Relaxed structures from a DFT study of P on N's site in AlN (P63mc)

They can include metastable forms and reference structures, such as a clean host or a free molecule. Learned potentials proposed many of the starting structures, and made any amorphous part.

A periodic cell (Al150N149P, charge +2), relaxed in HSE06:
300
Lattice="15.5237 0 0 -7.7618 13.4439 0 0 0 14.9044" pbc="T T T"
Al 9.311 1.784 0
Al 12.413 1.79 -0.001
Al 7.759 4.462 0.01
Al 10.86 4.476 0.007
Al -3.125 7.169 0.001
Al 9.298 7.166 0.028
Al 7.748 9.849 0.028
Al -4.671 9.852 0.008
Al 4.638 9.868 0.01
Al -6.222 12.533 0.001
Al 6.2 12.547 0.007
Al 3.095 12.551 0
Al 4.534 6.204 1.628
N 4.635 4.372 1.75
N 2.998 7.208 1.75
N -0.005 1.789 1.89
N 3.09 1.769 1.88
N 6.208 1.774 1.88
N 9.308 1.793 1.897
N 12.415 1.792 1.895
N -1.559 4.481 1.89
N 1.55 4.481 1.871
N 7.74 4.492 1.908
N 10.853 4.481 1.904
N -3.133 7.169 1.896
N -0.029 7.172 1.88
N 9.238 7.154 1.927
N -4.686 9.844 1.906
N 4.654 9.836 1.908
N 7.708 9.803 1.927
N -1.568 9.857 1.89
N 1.535 9.869 1.88
N -6.226 12.526 1.896
N -3.116 12.537 1.89
N -0.008 12.544 1.887
N 3.101 12.544 1.897
N 6.202 12.538 1.904
Al 3.088 3.559 2.45
Al 1.52 6.274 2.45
Al 1.539 0.88 2.475
Al 4.651 0.883 2.471
Al 7.762 0.886 2.479
Al 10.866 0.897 2.482
Al 13.966 0.895 2.482
Al -0.007 3.582 2.472
Al 6.204 3.559 2.461
Al 9.31 3.579 2.494
Al 12.414 3.583 2.482
Al -1.574 6.272 2.475
Al 10.847 6.27 2.492
N 5.937 7.014 2.512
Al -3.118 8.961 2.483
Al -0.016 8.967 2.471
Al 3.078 8.973 2.461
Al 9.292 8.951 2.516
Al -4.666 11.643 2.483
Al -1.559 11.649 2.477
Al 7.747 11.638 2.492
Al 1.543 11.659 2.479
Al 4.648 11.653 2.494
Al 7.744 6.227 2.62
Al 6.159 8.972 2.62
P 4.926 6.43 4.013
N 1.557 0.905 4.371
N 4.666 0.895 4.372
N 7.782 0.882 4.374
N 10.876 0.903 4.377
N 13.979 0.908 4.378
N 6.281 3.52 4.363
N 0.019 3.598 4.369
N 3.121 3.572 4.352
N 9.33 3.586 4.391
N 12.431 3.588 4.378
N -1.543 6.276 4.371
N 1.548 6.297 4.352
N 10.911 6.275 4.386
N -3.098 8.966 4.381
N 0.002 8.973 4.372
N 9.329 8.973 4.418
N 3.083 9.059 4.363
N -4.652 11.657 4.381
N -1.549 11.655 4.375
N 1.549 11.678 4.374
N 4.664 11.666 4.391
N 7.784 11.691 4.386
N 7.896 6.278 4.49
N 6.279 9.079 4.49
Al 4.725 4.306 4.949
Al 1.572 4.494 4.947
Al 2.986 7.318 4.949
Al 6.239 1.747 4.964
Al 0.007 1.803 4.958
Al 3.107 1.777 4.955
Al 9.326 1.789 4.965
Al 12.427 1.798 4.965
Al -1.541 4.484 4.958
Al 7.796 4.472 5.016
Al 10.887 4.481 4.971
Al -3.077 7.177 4.969
Al -0.014 7.182 4.955
Al 9.422 7.185 5.025
Al -4.634 9.873 4.978
Al -1.552 9.867 4.962
Al 1.527 9.91 4.964
Al 4.665 9.896 5.016
Al 7.827 9.947 5.025
Al -3.099 12.546 4.962
Al 0 12.549 4.965
Al -6.191 12.57 4.969
Al 3.107 12.561 4.965
Al 6.218 12.567 4.971
Al 6.54 7.362 5.188
N 1.57 4.493 6.846
N 4.682 4.506 6.832
N 3.137 7.181 6.832
N 0.009 1.801 6.855
N 3.117 1.806 6.852
N 6.218 1.797 6.862
N 9.321 1.795 6.863
N 12.426 1.798 6.862
N -1.542 4.487 6.855
N 7.776 4.489 6.91
N 10.879 4.487 6.869
N -3.087 7.177 6.866
N 0.017 7.176 6.852
N 9.347 7.183 6.92
N -4.642 9.869 6.874
N -1.546 9.864 6.859
N 1.559 9.866 6.862
N 4.669 9.87 6.91
N 7.788 9.883 6.92
N -6.196 12.562 6.866
N -3.098 12.553 6.859
N 0.003 12.551 6.862
N 3.109 12.555 6.863
N 6.22 12.558 6.869
N 6.278 7.211 7.003
Al 1.56 0.909 7.444
Al 4.664 0.896 7.442
Al 7.773 0.896 7.449
Al 10.875 0.903 7.449
Al 13.979 0.908 7.449
Al 0.008 3.591 7.434
Al 3.114 3.594 7.434
Al 12.432 3.588 7.449
Al -1.539 6.276 7.444
Al 1.564 6.279 7.434
Al 0.002 8.971 7.442
Al -1.548 11.655 7.447
Al 1.557 11.663 7.449
Al 6.227 3.581 7.46
Al 9.339 3.578 7.459
Al 4.69 6.294 7.456
Al 7.817 6.269 7.534
Al 10.901 6.272 7.472
Al -3.092 8.968 7.455
Al 3.108 8.982 7.461
Al 6.232 9.015 7.534
Al 9.343 8.981 7.485
Al -4.647 11.661 7.455
Al 4.662 11.679 7.459
Al 7.776 11.684 7.472
N 1.553 0.901 9.339
N 4.659 0.894 9.336
N 7.768 0.898 9.344
N 10.871 0.9 9.346
N 13.974 0.902 9.347
N 0.002 3.588 9.331
N 3.114 3.59 9.334
N 12.424 3.587 9.347
N -1.549 6.274 9.339
N 1.56 6.281 9.334
N -0.002 8.967 9.336
N -1.552 11.653 9.344
N 1.556 11.658 9.344
N 6.207 3.585 9.356
N 9.328 3.582 9.352
N 4.666 6.281 9.386
N 7.77 6.277 9.436
N 10.879 6.271 9.363
N -3.103 8.964 9.352
N 3.102 8.963 9.356
N 6.215 8.97 9.436
N 9.324 8.97 9.375
N -4.656 11.655 9.352
N 4.66 11.667 9.352
N 7.764 11.666 9.363
Al 0.001 1.796 9.925
Al 3.106 1.784 9.913
Al 6.21 1.777 9.922
Al 9.321 1.788 9.934
Al 12.422 1.796 9.933
Al -1.55 4.482 9.925
Al 1.547 4.48 9.905
Al 4.656 4.469 9.932
Al 7.777 4.456 9.933
Al 10.878 4.479 9.943
Al -3.095 7.173 9.938
Al -0.008 7.177 9.913
Al 3.092 7.178 9.932
Al -4.645 9.868 9.947
Al -1.554 9.863 9.931
Al 1.538 9.87 9.922
Al 4.642 9.887 9.933
Al -3.103 12.546 9.931
Al -0.001 12.548 9.928
Al -6.203 12.557 9.938
Al 3.103 12.558 9.934
Al 6.211 12.561 9.943
Al 6.213 7.174 9.977
Al 9.348 7.183 9.951
Al 7.788 9.884 9.951
N -0.005 1.789 11.824
N 3.097 1.772 11.807
N 6.205 1.773 11.815
N 9.313 1.785 11.831
N 12.416 1.792 11.832
N -1.559 4.481 11.824
N 1.537 4.474 11.799
N 7.771 4.45 11.821
N 10.863 4.481 11.842
N -3.11 7.172 11.835
N -0.023 7.176 11.807
N 9.331 7.177 11.841
N -4.661 9.858 11.843
N -1.562 9.86 11.828
N 1.533 9.867 11.815
N 4.634 9.884 11.821
N 7.775 9.872 11.841
N -6.212 12.544 11.835
N -3.11 12.541 11.828
N -0.008 12.545 11.823
N 6.207 12.547 11.842
N 3.097 12.552 11.831
N 4.645 4.458 11.85
N 3.077 7.173 11.85
N 6.184 7.157 12.036
Al 1.542 0.887 12.41
Al 4.65 0.883 12.406
Al 7.762 0.885 12.41
Al 10.865 0.897 12.42
Al 13.966 0.898 12.419
Al 3.061 3.546 12.375
Al 6.228 3.548 12.387
Al -0.017 3.576 12.405
Al 9.328 3.563 12.426
Al 12.417 3.582 12.419
Al 4.562 6.221 12.38
Al 7.845 6.214 12.372
Al -1.567 6.271 12.41
Al 1.495 6.257 12.375
Al 10.879 6.271 12.433
Al -3.109 8.964 12.422
Al -0.016 8.966 12.406
Al 3.081 8.999 12.387
Al 9.32 8.967 12.438
Al 6.198 9.067 12.372
Al -4.659 11.65 12.422
Al -1.558 11.65 12.413
Al 1.542 11.66 12.41
Al 4.644 11.676 12.426
Al 7.764 11.665 12.433
Al 6.218 7.176 14.226
N 1.531 0.875 14.307
N 4.647 0.889 14.305
N 7.764 0.886 14.306
N 10.862 0.895 14.317
N 13.961 0.889 14.316
N 3.052 3.541 14.258
N 6.237 3.548 14.272
N -0.02 3.575 14.303
N 9.306 3.581 14.324
N 12.407 3.582 14.316
N 7.771 6.245 14.293
N -1.582 6.268 14.307
N 1.486 6.252 14.258
N 10.842 6.273 14.333
N -3.121 8.959 14.32
N -0.013 8.96 14.305
N 3.085 9.007 14.272
N 6.188 8.987 14.293
N 9.29 8.95 14.336
N -4.669 11.641 14.32
N -1.561 11.648 14.31
N 4.648 11.649 14.324
N 7.747 11.633 14.333
N 1.543 11.661 14.306
N 4.611 6.249 14.451
Al 4.642 4.305 14.782
Al 2.943 7.247 14.781
Al -0.013 1.784 14.898
Al 3.079 1.754 14.89
Al 6.214 1.755 14.891
Al -1.568 4.477 14.898
Al 1.523 4.466 14.876
Al -0.048 7.17 14.89
Al -1.569 9.858 14.898
Al 1.521 9.884 14.891
Al -3.115 12.536 14.898
Al -0.01 12.544 14.897

A periodic cell (Al150N149P, charge +1, net moment 1 μB), relaxed in HSE06:
300
Lattice="15.5237 0 0 -7.7618 13.4439 0 0 0 14.9044" pbc="T T T"
Al -0.004 1.79 -0.001
Al 9.317 1.79 -0.001
Al -1.557 4.48 -0.001
Al 10.869 4.48 -0.001
Al 3.104 12.552 -0.001
Al 6.209 12.552 -0.001
N 4.657 4.427 1.834
N 3.059 7.196 1.836
N 6.255 7.197 1.835
N -0.001 1.793 1.897
N 3.102 1.782 1.89
N 6.211 1.782 1.89
N 9.314 1.793 1.897
N 12.418 1.793 1.895
N -1.553 4.481 1.897
N 1.556 4.484 1.899
N 7.756 4.484 1.898
N 10.866 4.481 1.897
Al 4.657 6.273 1.922
N -3.105 7.173 1.891
N -0.01 7.174 1.891
N 9.323 7.174 1.89
N -4.655 9.861 1.895
N -1.556 9.86 1.895
N 1.544 9.865 1.891
N 4.656 9.854 1.899
N 7.769 9.866 1.89
N -6.208 12.546 1.891
N -3.105 12.545 1.895
N -0.003 12.546 1.891
N 3.104 12.548 1.897
N 6.208 12.548 1.897
Al 1.547 0.89 2.478
Al 4.656 0.889 2.479
Al 7.766 0.89 2.478
Al 10.868 0.897 2.482
Al 13.969 0.897 2.482
Al -0.004 3.583 2.485
Al 3.094 3.566 2.479
Al 6.219 3.566 2.479
Al 9.317 3.583 2.485
Al 12.418 3.583 2.482
Al -1.561 6.273 2.478
Al 1.531 6.275 2.48
Al 7.782 6.275 2.48
Al 10.874 6.273 2.478
Al -3.105 8.963 2.48
Al -0.007 8.966 2.48
Al 3.093 8.981 2.48
Al 6.22 8.981 2.48
Al 9.32 8.966 2.48
Al -4.657 11.651 2.48
Al -1.553 11.651 2.48
Al 1.548 11.659 2.478
Al 4.656 11.655 2.485
Al 7.765 11.659 2.478
P 4.656 6.275 4.34
N 1.534 0.877 4.375
N 4.656 0.884 4.384
N 7.779 0.877 4.375
N 10.869 0.899 4.379
N 13.967 0.899 4.379
N 3.063 3.505 4.378
N 6.249 3.505 4.378
N -0.003 3.584 4.383
N 9.316 3.584 4.383
N 12.418 3.581 4.379
N -1.579 6.269 4.375
N 1.462 6.28 4.379
N 7.851 6.28 4.378
N 10.892 6.268 4.375
N -3.106 8.963 4.38
N -0.012 8.969 4.384
N 3.054 9.038 4.379
N 6.258 9.038 4.378
N 9.324 8.969 4.384
N -4.658 11.652 4.38
N -1.553 11.652 4.38
N 1.544 11.677 4.375
N 4.656 11.655 4.383
N 7.769 11.677 4.375
Al 3.075 1.731 4.972
Al 6.237 1.732 4.972
Al -0.006 1.79 4.965
Al 9.319 1.79 4.965
Al 12.418 1.793 4.966
Al 4.656 4.173 5.045
Al -1.558 4.478 4.965
Al 1.546 4.478 4.973
Al 7.767 4.478 4.973
Al 10.871 4.478 4.965
Al -3.106 7.173 4.97
Al -0.068 7.176 4.973
Al 9.381 7.176 4.972
Al 2.836 7.325 5.048
Al 6.476 7.325 5.046
Al -4.648 9.865 4.969
Al -1.563 9.865 4.969
Al 1.513 9.915 4.973
Al 4.656 9.866 4.973
Al 7.8 9.915 4.972
Al -6.208 12.547 4.97
Al -3.106 12.537 4.969
Al -0.003 12.547 4.97
Al 3.104 12.554 4.965
Al 6.208 12.554 4.965
N 0 1.791 6.864
N 3.101 1.784 6.871
N 6.211 1.784 6.871
N 9.313 1.791 6.864
N 12.418 1.793 6.864
N 4.656 4.446 6.903
N -1.554 4.483 6.864
N 1.554 4.483 6.873
N 7.759 4.483 6.873
N 10.867 4.483 6.864
N -3.106 7.173 6.867
N -0.01 7.173 6.871
N 3.072 7.189 6.905
N 6.24 7.189 6.904
N 9.323 7.173 6.871
N -4.655 9.861 6.866
N -1.556 9.861 6.866
N 1.545 9.866 6.871
N 4.656 9.857 6.873
N 7.768 9.866 6.871
N -6.208 12.547 6.867
N -3.106 12.545 6.866
N -0.003 12.547 6.867
N 3.102 12.548 6.864
N 6.21 12.548 6.864
Al 4.656 6.275 7.436
Al 1.545 0.891 7.458
Al 4.656 0.889 7.457
Al 7.767 0.891 7.458
Al 10.867 0.897 7.451
Al 13.969 0.897 7.451
Al -0.007 3.582 7.45
Al 3.084 3.568 7.482
Al 6.229 3.568 7.482
Al 9.32 3.582 7.45
Al 12.418 3.584 7.451
Al -1.561 6.271 7.458
Al 1.526 6.266 7.483
Al 7.786 6.266 7.482
Al 10.874 6.271 7.458
Al -3.106 8.964 7.455
Al -0.008 8.967 7.457
Al 3.098 8.989 7.483
Al 6.214 8.989 7.483
Al 9.32 8.967 7.457
Al -4.657 11.651 7.455
Al -1.554 11.651 7.455
Al 1.55 11.66 7.458
Al 4.656 11.659 7.45
Al 7.763 11.66 7.458
N 10.866 0.897 9.348
N 13.97 0.897 9.348
N -0.004 3.584 9.347
N 9.316 3.584 9.347
N 12.418 3.585 9.348
N 4.656 6.274 9.343
N 4.656 11.655 9.347
N 1.549 0.896 9.352
N 4.656 0.894 9.351
N 7.763 0.896 9.352
N 3.101 3.583 9.37
N 6.211 3.583 9.37
N -1.555 6.273 9.352
N 1.548 6.273 9.371
N 7.765 6.273 9.371
N 10.868 6.273 9.352
N -3.106 8.963 9.351
N -0.003 8.964 9.352
N 3.103 8.967 9.371
N 6.21 8.967 9.371
N 9.315 8.964 9.351
N -4.658 11.652 9.351
N -1.553 11.652 9.351
N 1.552 11.654 9.352
N 7.761 11.654 9.352
Al -0.004 1.792 9.936
Al 3.103 1.783 9.94
Al 6.21 1.783 9.94
Al 9.316 1.792 9.936
Al 12.418 1.793 9.935
Al -1.556 4.48 9.937
Al 1.542 4.476 9.943
Al 4.656 4.484 9.945
Al 7.771 4.476 9.943
Al 10.868 4.48 9.936
Al -3.106 7.171 9.938
Al -0.01 7.174 9.941
Al 3.106 7.169 9.945
Al 6.207 7.169 9.945
Al 9.323 7.174 9.94
Al -4.655 9.861 9.938
Al -1.556 9.861 9.938
Al 1.543 9.865 9.941
Al 4.656 9.871 9.943
Al 7.769 9.865 9.94
Al -6.209 12.547 9.938
Al -3.106 12.545 9.937
Al -0.002 12.548 9.938
Al 3.104 12.551 9.937
Al 6.208 12.551 9.937
N -0.002 1.792 11.833
N 3.104 1.785 11.832
N 6.209 1.785 11.832
N 9.315 1.792 11.833
N 12.418 1.793 11.832
N -1.554 4.481 11.833
N 1.545 4.477 11.833
N 7.768 4.477 11.833
N 10.867 4.481 11.833
N -3.105 7.171 11.833
N -0.007 7.174 11.833
N 9.32 7.174 11.832
N -4.656 9.86 11.833
N -1.555 9.86 11.833
N 1.546 9.863 11.833
N 4.656 9.867 11.834
N 7.767 9.863 11.833
N -6.209 12.547 11.833
N -3.105 12.546 11.833
N -0.002 12.547 11.833
N 3.104 12.549 11.833
N 6.209 12.549 11.833
N 4.656 4.487 11.857
N 3.109 7.167 11.857
N 6.204 7.167 11.857
Al 1.548 0.893 12.418
Al 4.656 0.891 12.419
Al 7.765 0.893 12.418
Al 10.867 0.897 12.42
Al 13.969 0.897 12.42
Al -0.008 3.581 12.422
Al 3.091 3.574 12.404
Al 6.222 3.574 12.404
Al 9.321 3.581 12.422
Al 12.418 3.584 12.42
Al -1.558 6.273 12.418
Al 1.536 6.268 12.404
Al 4.656 6.274 12.444
Al 7.777 6.268 12.404
Al 10.87 6.273 12.418
Al -3.105 8.964 12.419
Al -0.006 8.966 12.419
Al 3.101 8.979 12.404
Al 6.212 8.98 12.404
Al 9.318 8.966 12.419
Al -4.657 11.651 12.419
Al -1.554 11.651 12.419
Al 1.551 11.656 12.418
Al 4.656 11.66 12.422
Al 7.762 11.656 12.418
N 1.546 0.893 14.314
N 4.656 0.894 14.315
N 7.766 0.893 14.314
N 10.867 0.897 14.317
N 13.969 0.897 14.317
N -0.004 3.583 14.319
N 3.085 3.569 14.298
N 6.227 3.569 14.298
N 9.317 3.583 14.319
N 12.418 3.584 14.317
N -1.558 6.271 14.315
N 1.529 6.266 14.299
N 7.784 6.266 14.298
N 10.871 6.271 14.314
N -3.105 8.963 14.315
N -0.002 8.964 14.315
N 3.099 8.986 14.299
N 6.213 8.987 14.298
N 9.315 8.964 14.315
N -4.658 11.651 14.315
N -1.553 11.651 14.315
N 1.551 11.658 14.315
N 4.656 11.656 14.319
N 7.761 11.658 14.314
N 4.657 6.274 14.414
Al 4.656 4.404 14.834
Al 3.038 7.208 14.835
Al 6.276 7.209 14.834
Al 3.098 1.777 14.898
Al 6.215 1.777 14.898
Al 12.418 1.793 14.903
Al 1.543 4.477 14.899
Al 7.77 4.477 14.899
Al -3.105 7.172 14.9
Al -0.018 7.173 14.899
Al 9.331 7.173 14.899
Al -4.655 9.861 14.902
Al -1.556 9.861 14.902
Al 1.541 9.872 14.899
Al 4.656 9.869 14.899
Al 7.772 9.873 14.899
Al -6.209 12.547 14.9
Al -3.105 12.544 14.902
Al -0.002 12.547 14.9

A periodic cell (Al150N149P), relaxed in HSE06:
300
Lattice="15.5237 0 0 -7.7618 13.4439 0 0 0 14.9044" pbc="T T T"
Al -0.002 1.792 0.002
Al 9.315 1.792 0.002
Al 12.418 1.793 0.002
Al -1.554 4.481 0.002
Al 10.867 4.481 0.002
Al -3.105 7.171 -0.001
Al -4.657 9.859 0
Al -1.554 9.859 0
Al -6.21 12.547 -0.001
Al -3.105 12.547 0
Al -0.001 12.547 -0.001
Al 3.104 12.549 0.002
Al 6.209 12.549 0.002
N 4.656 4.427 1.801
N 3.057 7.197 1.801
N 6.256 7.197 1.801
N -0.001 1.794 1.9
N 3.102 1.785 1.892
N 6.211 1.785 1.892
N 9.314 1.794 1.9
N 12.418 1.793 1.898
N -1.552 4.481 1.9
N 1.559 4.486 1.898
N 7.754 4.486 1.898
N 10.865 4.481 1.9
N -3.105 7.172 1.894
N -0.009 7.173 1.892
N 9.322 7.173 1.892
N -4.656 9.86 1.897
N -1.555 9.86 1.897
N 1.546 9.865 1.892
N 4.656 9.851 1.898
N 7.767 9.865 1.892
N -6.208 12.547 1.894
N -3.105 12.545 1.897
N -0.003 12.547 1.894
N 3.105 12.547 1.9
N 6.208 12.547 1.9
Al 4.656 6.274 2.133
Al 1.55 0.893 2.48
Al 4.656 0.893 2.48
Al 7.763 0.893 2.48
Al 10.867 0.897 2.485
Al 13.97 0.897 2.485
Al 0.004 3.588 2.486
Al 3.112 3.58 2.477
Al 6.201 3.58 2.477
Al 9.309 3.588 2.486
Al 12.418 3.584 2.485
Al -1.557 6.274 2.48
Al 1.551 6.284 2.477
Al 7.762 6.284 2.477
Al 10.87 6.274 2.48
Al -3.105 8.963 2.482
Al -0.003 8.964 2.48
Al 3.095 8.958 2.477
Al 6.218 8.958 2.477
Al 9.316 8.964 2.48
Al 4.656 11.646 2.486
Al -4.658 11.652 2.482
Al -1.553 11.652 2.482
Al 1.55 11.655 2.48
Al 7.763 11.655 2.48
N 1.536 0.877 4.377
N 4.656 0.881 4.385
N 7.777 0.877 4.377
N 10.869 0.898 4.382
N 13.968 0.898 4.382
N 3.071 3.507 4.382
N 6.242 3.507 4.382
N 0 3.585 4.385
N 9.313 3.585 4.385
N 12.418 3.582 4.382
N -1.577 6.27 4.377
N 1.468 6.284 4.382
P 4.656 6.274 4.351
N 7.845 6.284 4.382
N 10.89 6.27 4.377
N -3.105 8.963 4.382
N -0.014 8.97 4.385
N 3.053 9.03 4.382
N 6.26 9.03 4.382
N 9.326 8.97 4.385
N -4.657 11.651 4.382
N -1.554 11.651 4.382
N 1.543 11.675 4.377
N 4.656 11.651 4.385
N 7.77 11.675 4.377
Al 3.08 1.74 4.972
Al 6.233 1.74 4.972
Al -0.003 1.792 4.966
Al 9.316 1.792 4.966
Al 12.418 1.793 4.968
Al -1.555 4.479 4.966
Al 1.557 4.484 4.97
Al 7.756 4.484 4.97
Al 10.868 4.479 4.966
Al -3.105 7.172 4.97
Al -0.059 7.176 4.972
Al 9.371 7.176 4.972
Al -4.649 9.864 4.97
Al -1.561 9.864 4.97
Al 1.518 9.906 4.972
Al 4.656 9.853 4.97
Al 7.795 9.906 4.972
Al -6.208 12.547 4.97
Al -3.105 12.538 4.97
Al -0.002 12.547 4.97
Al 3.105 12.551 4.966
Al 6.208 12.551 4.966
Al 4.656 4.214 5.072
Al 2.873 7.304 5.072
Al 6.44 7.304 5.072
N -0.001 1.791 6.865
N 3.099 1.778 6.873
N 6.214 1.778 6.873
N 9.314 1.791 6.865
N 12.418 1.793 6.866
N 4.656 4.42 6.939
N -1.555 4.482 6.865
N 1.554 4.483 6.875
N 7.759 4.483 6.875
N 10.868 4.482 6.865
N -3.105 7.173 6.868
N -0.016 7.173 6.873
N 3.051 7.201 6.939
N 6.262 7.201 6.939
N 9.329 7.173 6.873
N -4.654 9.861 6.868
N -1.557 9.861 6.868
N 1.542 9.871 6.873
N 4.656 9.857 6.875
N 7.771 9.871 6.873
N -6.208 12.546 6.868
N -3.105 12.543 6.868
N -0.003 12.546 6.868
N 3.102 12.549 6.865
N 6.21 12.549 6.865
Al -0.005 3.583 7.449
Al 9.318 3.583 7.449
Al 4.656 6.274 7.398
Al 4.656 11.656 7.449
Al 1.546 0.89 7.458
Al 4.656 0.889 7.457
Al 7.767 0.89 7.458
Al 10.867 0.897 7.452
Al 13.97 0.897 7.452
Al 3.085 3.563 7.488
Al 6.228 3.563 7.488
Al 12.418 3.584 7.452
Al -1.562 6.272 7.458
Al 1.523 6.268 7.488
Al 7.79 6.268 7.488
Al 10.874 6.272 7.458
Al -3.105 8.963 7.456
Al -0.007 8.966 7.457
Al 3.095 8.991 7.488
Al 6.218 8.991 7.488
Al 9.32 8.966 7.457
Al -4.657 11.651 7.456
Al -1.554 11.651 7.456
Al 1.549 11.66 7.458
Al 7.764 11.66 7.458
N 10.867 0.897 9.35
N 13.97 0.897 9.35
N -0.007 3.582 9.347
N 9.32 3.582 9.347
N 12.418 3.584 9.35
N 4.656 6.274 9.326
N 4.656 11.659 9.347
N 1.548 0.894 9.353
N 4.656 0.893 9.353
N 7.765 0.894 9.353
N 3.093 3.576 9.374
N 6.22 3.576 9.374
N -1.557 6.272 9.353
N 1.538 6.269 9.374
N 7.774 6.269 9.374
N 10.87 6.272 9.353
N -3.105 8.962 9.353
N -0.004 8.964 9.353
N 3.102 8.977 9.374
N 6.211 8.977 9.374
N 9.316 8.964 9.353
N -4.658 11.652 9.353
N -1.553 11.652 9.353
N 1.551 11.656 9.353
N 7.762 11.656 9.353
Al -0.004 1.792 9.938
Al 3.102 1.782 9.943
Al 6.211 1.782 9.943
Al 9.316 1.792 9.938
Al 12.418 1.793 9.937
Al -1.555 4.479 9.938
Al 1.54 4.475 9.944
Al 4.656 4.484 9.924
Al 7.773 4.475 9.944
Al 10.868 4.479 9.938
Al -3.105 7.171 9.941
Al -0.011 7.174 9.943
Al 3.106 7.169 9.924
Al 6.207 7.169 9.924
Al 9.324 7.174 9.943
Al -4.656 9.86 9.94
Al -1.555 9.86 9.94
Al 1.544 9.866 9.943
Al 4.656 9.873 9.944
Al 7.769 9.866 9.943
Al -6.21 12.548 9.941
Al -3.105 12.545 9.94
Al -0.001 12.548 9.941
Al 3.105 12.551 9.938
Al 6.208 12.551 9.938
N -0.002 1.792 11.835
N 3.103 1.782 11.833
N 6.209 1.782 11.833
N 9.315 1.792 11.835
N 12.418 1.793 11.835
N -1.555 4.481 11.835
N 1.542 4.476 11.831
N 4.656 4.481 11.83
N 7.771 4.476 11.831
N 10.867 4.481 11.835
N -3.105 7.171 11.836
N -0.01 7.175 11.833
N 3.104 7.17 11.83
N 6.209 7.17 11.83
N 9.323 7.175 11.833
N -4.656 9.86 11.835
N -1.555 9.86 11.835
N 1.543 9.865 11.833
N 4.656 9.87 11.831
N 7.77 9.865 11.833
N -6.209 12.547 11.836
N -3.105 12.545 11.835
N -0.001 12.547 11.836
N 3.104 12.549 11.835
N 6.209 12.549 11.835
Al 1.549 0.894 12.422
Al 4.656 0.892 12.422
Al 7.764 0.894 12.422
Al 10.867 0.897 12.423
Al 13.97 0.897 12.423
Al -0.005 3.583 12.425
Al 3.096 3.578 12.399
Al 6.217 3.578 12.399
Al 9.318 3.583 12.425
Al 12.418 3.584 12.423
Al -1.556 6.273 12.422
Al 1.541 6.27 12.399
Al 4.656 6.274 12.41
Al 7.772 6.27 12.399
Al 10.869 6.273 12.422
Al -3.105 8.963 12.422
Al -0.004 8.965 12.422
Al 3.102 8.974 12.399
Al 6.211 8.974 12.399
Al 9.317 8.965 12.422
Al -4.657 11.651 12.422
Al -1.553 11.651 12.422
Al 1.551 11.655 12.422
Al 4.656 11.657 12.425
Al 7.762 11.655 12.422
N 1.548 0.894 14.318
N 4.656 0.894 14.317
N 7.765 0.894 14.318
N 10.867 0.897 14.32
N 13.97 0.897 14.32
N -0.004 3.583 14.321
N 3.088 3.572 14.288
N 6.225 3.572 14.288
N 9.316 3.583 14.321
N 12.418 3.584 14.32
N -1.557 6.272 14.318
N 1.533 6.266 14.288
N 4.656 6.274 14.325
N 7.78 6.266 14.288
N 10.87 6.272 14.318
N -3.105 8.963 14.318
N -0.002 8.964 14.317
N 3.101 8.983 14.288
N 6.212 8.983 14.288
N 9.315 8.964 14.317
N -4.657 11.651 14.318
N -1.554 11.651 14.318
N 1.551 11.656 14.318
N 4.656 11.655 14.321
N 7.761 11.656 14.318
Al 4.656 4.439 14.833
Al 3.067 7.191 14.833
Al 6.246 7.191 14.833
Al 3.101 1.788 14.899
Al 6.212 1.788 14.899
Al 1.552 4.481 14.897
Al 7.761 4.481 14.897
Al -0.006 7.17 14.899
Al 9.319 7.17 14.899
Al 1.549 9.864 14.899
Al 4.656 9.859 14.897
Al 7.764 9.864 14.899
